Relaxed structures: Fm-3m RbCl(100) on P21/c TaON(100)

5 cells of RbCl(100) on 4 of TaON(100), with [031] along [010]; the film is strained by −0.1% and −2.9% in the plane and +0.5% along its normal. The learned potential PET-MAD placed the film on the substrate, for up to three pairs of terminations. DFT then relaxed up to 6 Å on each side of the interface, with the rest of the substrate held and the rest of the film rigid, and the same atoms of each slab alone.

The interface (30 Cl, 64 N, 64 O, 30 Rb and 64 Ta atoms), relaxed in r2SCAN+rVV10:
252
Lattice="10.0627 0 0 0 10.3478 0 0 0 51.2" pbc="T T F"
O 1.169 0.209 6.546
O 6.2 0.209 6.546
O 1.349 2.797 6.545
O 6.38 2.797 6.545
O 1.169 5.383 6.546
O 6.2 5.383 6.546
O 1.349 7.971 6.545
O 6.38 7.971 6.545
Ta 2.158 1.402 7.688
Ta 7.189 1.402 7.688
Ta 0.357 3.987 7.691
Ta 5.389 3.987 7.691
Ta 2.158 6.575 7.688
Ta 7.189 6.575 7.688
Ta 0.357 9.161 7.691
Ta 5.389 9.161 7.691
N 3.767 0.172 8.278
N 8.798 0.172 8.278
N 3.779 2.757 8.281
N 8.811 2.757 8.281
N 3.767 5.346 8.278
N 8.798 5.346 8.278
N 3.779 7.931 8.281
N 8.811 7.931 8.281
N 1.295 0.059 9.032
N 6.326 0.059 9.032
N 1.22 2.645 9.033
N 6.251 2.645 9.033
N 1.295 5.233 9.032
N 6.326 5.233 9.032
N 1.22 7.819 9.033
N 6.251 7.819 9.033
Ta 4.754 1.399 9.647
Ta 9.785 1.399 9.647
Ta 2.793 3.986 9.645
Ta 7.824 3.986 9.645
Ta 4.754 6.573 9.647
Ta 9.785 6.573 9.647
Ta 2.793 9.16 9.645
Ta 7.824 9.16 9.645
O 3.395 2.288 10.773
O 8.427 2.288 10.773
O 4.152 4.875 10.772
O 9.183 4.875 10.772
O 3.395 7.462 10.773
O 8.427 7.462 10.773
O 4.152 10.049 10.772
O 9.183 10.049 10.772
O 0.857 1.373 11.426
O 5.889 1.373 11.426
O 1.659 3.96 11.425
O 6.691 3.96 11.425
O 0.857 6.547 11.426
O 5.889 6.547 11.426
O 1.659 9.134 11.425
O 6.691 9.134 11.425
Ta 2.291 2.242 12.53
Ta 7.322 2.242 12.53
Ta 0.225 4.829 12.53
Ta 5.256 4.829 12.53
Ta 2.291 7.416 12.53
Ta 7.322 7.416 12.53
Ta 0.225 10.003 12.53
Ta 5.256 10.003 12.53
N 3.742 0.995 13.261
N 8.773 0.995 13.261
N 3.805 3.582 13.261
N 8.837 3.582 13.261
N 3.742 6.169 13.261
N 8.773 6.169 13.261
N 3.805 8.756 13.261
N 8.837 8.756 13.261
N 1.29 0.886 13.82
N 6.321 0.886 13.82
N 1.226 3.473 13.82
N 6.257 3.473 13.82
N 1.29 6.06 13.82
N 6.321 6.06 13.82
N 1.226 8.647 13.82
N 6.257 8.647 13.82
Ta 4.807 2.226 14.552
Ta 9.838 2.226 14.552
Ta 2.74 4.813 14.552
Ta 7.772 4.813 14.552
Ta 4.807 7.4 14.552
Ta 9.838 7.4 14.552
Ta 2.74 9.987 14.552
Ta 7.772 9.987 14.552
O 4.168 0.496 15.676
O 9.199 0.496 15.676
O 3.379 3.083 15.676
O 8.411 3.083 15.676
O 4.168 5.67 15.676
O 9.199 5.67 15.676
O 3.379 8.257 15.676
O 8.411 8.257 15.676
O 0.864 2.208 16.294
O 5.895 2.208 16.294
O 1.652 4.795 16.294
O 6.683 4.795 16.294
O 0.864 7.382 16.294
O 5.895 7.382 16.294
O 1.652 9.969 16.294
O 6.683 9.969 16.294
Ta 0.225 0.478 17.418
Ta 5.256 0.478 17.418
Ta 2.291 3.065 17.418
Ta 7.322 3.065 17.418
Ta 0.225 5.652 17.418
Ta 5.256 5.652 17.418
Ta 2.291 8.239 17.418
Ta 7.322 8.239 17.418
N 3.742 1.818 18.149
N 8.773 1.818 18.149
N 3.805 4.405 18.149
N 8.837 4.405 18.149
N 3.742 6.992 18.149
N 8.773 6.992 18.149
N 3.805 9.579 18.149
N 8.837 9.579 18.149
N 1.29 1.709 18.708
N 6.321 1.709 18.708
N 1.226 4.296 18.708
N 6.257 4.296 18.708
N 1.29 6.883 18.708
N 6.321 6.883 18.708
N 1.226 9.47 18.708
N 6.257 9.47 18.708
Ta 2.74 0.463 19.439
Ta 7.772 0.463 19.439
Ta 4.807 3.049 19.439
Ta 9.838 3.049 19.439
Ta 2.74 5.636 19.439
Ta 7.772 5.636 19.439
Ta 4.807 8.223 19.439
Ta 9.838 8.223 19.439
O 4.185 1.31 20.542
O 3.37 9.072 20.549
O 9.211 1.318 20.55
O 3.364 3.903 20.552
O 8.399 3.913 20.55
O 4.179 6.489 20.552
O 9.196 6.505 20.565
O 8.413 9.084 20.562
O 1.637 0.429 21.184
O 6.695 0.44 21.192
O 0.868 3.025 21.193
O 5.901 3.022 21.194
O 1.633 5.608 21.206
O 6.671 5.607 21.192
O 0.869 8.19 21.197
O 5.922 8.192 21.201
Ta 0.262 1.295 22.314
Ta 5.29 1.293 22.291
Ta 2.233 3.891 22.314
Ta 7.276 3.901 22.308
Ta 0.265 6.493 22.339
Ta 5.3 6.479 22.31
Ta 2.237 9.056 22.317
Ta 7.321 9.06 22.324
N 3.8 0.046 22.907
N 3.723 2.624 22.913
N 8.752 2.651 22.91
N 3.79 5.229 22.927
N 8.832 5.239 22.943
N 3.755 7.81 22.93
N 8.869 0.057 22.975
N 8.808 7.843 23
N 6.261 10.31 23.627
N 1.26 2.546 23.681
N 6.277 2.548 23.688
N 1.235 5.129 23.716
N 6.26 5.135 23.676
N 1.302 7.717 23.686
N 6.323 7.721 23.683
N 1.25 10.31 23.657
Ta 7.859 1.336 24.242
Ta 4.657 3.912 24.246
Ta 4.702 9.098 24.241
Ta 2.859 1.312 24.25
Ta 9.693 3.905 24.271
Ta 2.89 6.519 24.288
Ta 7.901 6.516 24.291
Ta 9.732 9.13 24.436
O 8.957 2.392 25.389
O 3.746 2.546 25.416
O 8.649 5.008 25.431
O 3.767 5.111 25.423
O 3.891 7.697 25.419
O 8.414 10.162 25.394
O 3.776 10.295 25.404
O 8.946 7.574 25.465
Cl 0.965 9.453 26.62
Rb 2.171 2.717 28.044
Rb 9.775 6.485 27.968
Cl 6.818 7.692 28.048
Rb 3.868 8.82 28.074
Rb 8.124 0.389 28.152
Rb 5.933 4.603 28.151
Cl 5.137 1.481 28.321
Cl 2.793 5.797 28.382
Cl 9.097 3.43 28.457
Cl 1.951 2.447 31.405
Cl 9.928 6.716 31.415
Rb 6.893 7.686 31.383
Cl 8.019 0.399 31.478
Rb 5.006 1.478 31.494
Rb 8.983 3.562 31.542
Cl 5.932 4.597 31.469
Rb 2.882 5.612 31.508
Cl 3.894 8.745 31.457
Rb 0.926 9.744 31.574
Rb 7.952 0.438 34.763
Cl 4.934 1.473 34.763
Rb 1.915 2.508 34.763
Cl 8.959 3.543 34.763
Rb 5.94 4.577 34.763
Cl 2.921 5.612 34.763
Rb 9.965 6.647 34.763
Cl 6.946 7.682 34.763
Rb 3.927 8.716 34.763
Cl 0.908 9.751 34.763
Cl 7.952 0.438 38.057
Rb 4.934 1.473 38.057
Cl 1.915 2.508 38.057
Rb 8.959 3.543 38.057
Cl 5.94 4.577 38.057
Rb 2.921 5.612 38.057
Cl 9.965 6.647 38.057
Rb 6.946 7.682 38.057
Cl 3.927 8.716 38.057
Rb 0.908 9.751 38.057
Rb 7.962 0.443 41.351
Cl 4.941 1.476 41.363
Rb 1.925 2.513 41.351
Cl 8.966 3.546 41.363
Rb 5.95 4.582 41.351
Cl 2.929 5.615 41.363
Rb 9.975 6.652 41.351
Cl 6.954 7.685 41.363
Rb 3.937 8.722 41.351
Cl 0.916 9.754 41.363
Cl 7.953 0.438 44.624
Rb 4.936 1.473 44.62
Cl 1.916 2.508 44.624
Rb 8.961 3.542 44.62
Cl 5.941 4.577 44.624
Rb 2.923 5.612 44.62
Cl 9.966 6.647 44.624
Rb 6.948 7.681 44.62
Cl 3.928 8.716 44.624
Rb 0.911 9.751 44.62

The strained slab of Fm-3m RbCl(100) alone (30 Cl and 30 Rb atoms), relaxed in r2SCAN+rVV10:
60
Lattice="10.0627 0 0 0 10.3478 0 0 0 30.24" pbc="T T F"
Rb 7.948 0.429 6.923
Cl 4.923 1.456 6.908
Rb 1.91 2.494 6.915
Cl 8.953 3.531 6.917
Rb 5.936 4.564 6.922
Cl 2.917 5.6 6.907
Rb 9.964 6.638 6.915
Cl 6.945 7.674 6.915
Rb 3.927 8.706 6.93
Cl 0.904 9.742 6.903
Cl 7.95 0.43 10.174
Rb 4.933 1.463 10.183
Cl 1.915 2.497 10.173
Rb 8.963 3.53 10.176
Cl 5.939 4.567 10.178
Rb 2.921 5.601 10.18
Cl 9.964 6.638 10.18
Rb 6.949 7.672 10.185
Cl 3.927 8.709 10.181
Rb 0.909 9.743 10.173
Rb 7.944 0.426 13.477
Cl 4.925 1.461 13.477
Rb 1.906 2.496 13.477
Cl 8.95 3.531 13.477
Rb 5.931 4.565 13.477
Cl 2.912 5.6 13.477
Rb 9.956 6.635 13.477
Cl 6.937 7.67 13.477
Rb 3.919 8.704 13.477
Cl 0.9 9.739 13.477
Cl 7.944 0.426 16.771
Rb 4.925 1.461 16.771
Cl 1.906 2.496 16.771
Rb 8.95 3.531 16.771
Cl 5.931 4.565 16.771
Rb 2.912 5.6 16.771
Cl 9.956 6.635 16.771
Rb 6.937 7.67 16.771
Cl 3.919 8.704 16.771
Rb 0.9 9.739 16.771
Rb 7.954 0.431 20.065
Cl 4.933 1.464 20.076
Rb 1.916 2.501 20.065
Cl 8.958 3.533 20.076
Rb 5.941 4.57 20.065
Cl 2.92 5.603 20.076
Rb 9.966 6.64 20.065
Cl 6.945 7.673 20.076
Rb 3.929 8.71 20.065
Cl 0.907 9.742 20.076
Cl 7.945 0.426 23.338
Rb 4.927 1.461 23.334
Cl 1.907 2.495 23.338
Rb 8.952 3.53 23.334
Cl 5.932 4.565 23.338
Rb 2.914 5.6 23.334
Cl 9.957 6.635 23.338
Rb 6.939 7.669 23.334
Cl 3.919 8.704 23.338
Rb 0.902 9.739 23.334
